Relaxed surfaces of Li4Ca4Si2S5 (P-3m1)

Miller indices refer to the conventional cell with roughly a = 4.0 Å, c = 21.8 Å. A slab's termination, or an adsorbate's site, needn't be the most stable one. Unless it was free, the lattice is the bulk crystal's, which may come from another functional.

A (0001) slab (4 Ca, 4 Li, 5 S and 2 Si atoms), relaxed in r2SCAN with the first 8 atoms held:
15
Lattice="3.9669 0 0 -1.9835 3.4354 0 0 0 35.2385" pbc="T T F"
Ca 0 2.29 13.342
S 1.983 1.145 15.013
Li 0 0 15.851
Li 1.983 1.145 17.486
S 0 0 18.323
Ca 0 2.29 19.981
Si 1.983 1.145 22.121
Si 0 2.29 23.093
Li 0 0 7.615
S 0 2.29 8.324
Ca 1.983 1.145 10.02
S 0 0 11.68
Ca 1.983 1.145 25.23
S 0 0 26.91
Li 0 2.29 27.625

A (01-13) slab (16 Ca, 16 Li, 20 S and 8 Si atoms), relaxed in r2SCAN:
60
Lattice="3.9669 0 0 -1.9835 24.1618 0 0 0 26.9984" pbc="T T F"
Li 0 6.065 7.594
S 1.983 7.305 8.117
Ca 1.983 1.817 8.268
Si 1.983 23.615 8.311
S 0 3.774 8.497
Ca 0 9.281 8.545
Li 1.983 17.536 8.515
S 1.983 11.273 8.768
S 0 18.791 9.04
Li 1.983 5.046 9.198
Ca 0 13.24 9.186
S 1.983 15.251 9.418
Ca 1.983 20.749 9.377
Si 0 23.316 9.641
Li 0 16.52 10.124
Li 1.983 7.512 10.564
Si 1.983 0.899 11.326
Ca 0 3.314 11.308
S 0 8.778 11.29
Li 0 19.02 11.472
S 1.983 5.301 11.645
Ca 1.983 10.791 11.596
S 0 12.789 11.94
Ca 1.983 14.803 12.243
S 1.983 20.308 12.179
Li 0 6.555 12.35
S 0 16.802 12.584
Ca 0 22.272 12.581
Si 0 0.541 12.718
Li 1.983 18.064 13.257
Li 0 9.029 13.742
Si 0 2.39 14.28
Ca 1.983 4.821 14.417
S 1.983 10.291 14.414
Li 1.983 20.538 14.649
S 0 6.785 14.819
Ca 0 12.29 14.755
S 1.983 14.304 15.058
Ca 0 16.301 15.402
S 0 21.792 15.353
Li 1.983 8.072 15.526
Si 1.983 2.032 15.673
S 1.983 18.315 15.708
Ca 1.983 23.778 15.69
Li 0 19.58 16.435
Li 1.983 10.572 16.874
Si 1.983 3.777 17.358
Ca 0 6.343 17.621
S 0 11.842 17.581
Ca 1.983 13.852 17.813
Li 0 22.047 17.8
S 1.983 8.301 17.958
S 0 15.82 18.23
Li 0 9.557 18.484
Ca 1.983 17.811 18.453
S 1.983 23.318 18.501
Ca 1.983 1.114 18.73
Si 0 3.477 18.687
S 0 19.787 18.882
Li 1.983 21.027 19.405

A (01-12) slab (16 Ca, 16 Li, 20 S and 8 Si atoms), relaxed in r2SCAN with the first 26 atoms held:
60
Lattice="3.9669 0 0 0 22.9081 0 0 0 29.2088" pbc="T T F"
Si 0 0.224 11.867
Ca 1.983 10.556 12.22
Li 0 6.26 12.37
S 0 12.484 12.814
Li 0 18.709 13.257
Ca 1.983 14.413 13.408
Si 0 1.837 13.76
S 0 16.351 13.999
Li 0 8.506 14.065
S 1.983 19.852 14.099
Ca 1.983 4.223 14.211
Ca 0 21.777 14.694
S 0 6.148 14.806
Li 1.983 17.493 14.84
S 1.983 9.649 14.906
Si 1.983 1.254 15.144
Ca 0 11.586 15.497
Li 1.983 7.29 15.647
S 1.983 13.515 16.091
Li 1.983 19.74 16.535
Ca 0 15.444 16.685
Si 1.983 2.868 17.038
Li 1.983 9.537 17.342
S 1.983 17.381 17.276
S 0 20.882 17.376
Ca 0 5.253 17.488
Li 0 6.404 7.598
Ca 1.983 2.109 8.05
S 0 3.939 8.182
S 1.983 7.529 8.267
Ca 0 9.473 8.978
Li 1.983 5.199 9.105
S 1.983 11.397 9.45
Li 1.983 17.639 10.102
Ca 0 13.304 10.152
Si 1.983 0.803 10.586
S 1.983 15.244 10.653
Li 1.983 7.459 10.75
S 0 18.798 10.774
Ca 0 3.176 11.059
Ca 1.983 20.707 11.372
S 1.983 5.13 11.506
Li 0 16.416 11.537
S 0 8.606 11.602
Ca 1.983 22.793 17.983
S 1.983 7.174 18.064
S 0 10.72 18.217
Li 0 18.521 18.151
Si 0 2.242 18.3
Li 0 8.296 18.819
Ca 1.983 12.648 18.75
S 0 14.555 19.419
Li 0 20.729 19.818
Ca 1.983 16.471 19.915
Si 0 3.507 20.286
S 0 18.376 20.607
S 1.983 21.878 20.715
Ca 0 0.772 21.339
Li 1.983 19.498 21.301
Si 1.983 3.163 21.514

A (01-16) slab (20 Ca, 20 Li, 25 S and 10 Si atoms), relaxed in r2SCAN:
75
Lattice="3.9669 0 0 0 30.0408 0 0 0 26.2579" pbc="T T F"
S 0 11.825 7.527
Li 1.983 13.103 7.746
S 0 28.003 7.703
Ca 1.983 9.889 7.821
Li 1.983 29.326 7.829
S 0 7.89 7.988
Si 0 21.919 7.987
Ca 1.983 26.154 8.127
Ca 1.983 5.964 8.326
Li 1.983 2.673 8.418
Ca 1.983 19.641 8.448
S 0 3.942 8.496
Li 1.983 16.367 8.524
S 0 17.632 8.622
Si 0 23.952 9.029
S 1.983 0.675 9.865
S 1.983 14.351 9.924
Li 0 2.079 10.177
Ca 0 12.295 10.277
Li 0 15.74 10.291
Si 1.983 24.185 10.447
Ca 0 28.682 10.409
S 1.983 10.294 10.61
Li 0 4.872 10.762
Ca 0 8.3 10.823
Li 0 18.473 10.912
S 1.983 6.286 11.097
Ca 0 21.811 11.096
S 1.983 19.867 11.272
Si 1.983 26.447 11.281
S 0 3.059 12.414
S 0 16.664 12.58
Ca 1.983 1.064 12.739
Li 1.983 4.479 12.715
Si 0 26.544 12.727
Ca 1.983 14.664 12.836
Li 1.983 18.06 12.902
S 0 12.663 13.129
Li 1.983 7.266 13.356
Ca 1.983 10.662 13.422
Li 1.983 20.848 13.543
Ca 1.983 24.262 13.519
Si 0 28.823 13.531
S 0 8.663 13.678
S 0 22.268 13.844
S 1.983 5.459 14.986
Si 1.983 28.92 14.977
Ca 0 3.515 15.162
S 1.983 19.04 15.161
Li 0 6.853 15.345
Ca 0 17.027 15.435
Li 0 20.455 15.496
S 1.983 15.033 15.648
Si 1.983 1.141 15.81
Ca 0 26.685 15.849
Li 0 9.586 15.967
Ca 0 13.031 15.981
Li 0 23.247 16.081
S 1.983 10.975 16.334
S 1.983 24.651 16.393
Si 0 1.374 17.229
S 0 7.694 17.636
Li 1.983 8.959 17.733
Ca 1.983 5.685 17.81
S 0 21.385 17.762
Li 1.983 22.653 17.84
Ca 1.983 19.362 17.932
Ca 1.983 29.213 18.131
Si 0 3.408 18.271
S 0 17.436 18.27
Ca 1.983 15.437 18.437
Li 1.983 26.041 18.429
Li 1.983 12.223 18.512
S 0 27.364 18.555
S 0 13.501 18.731
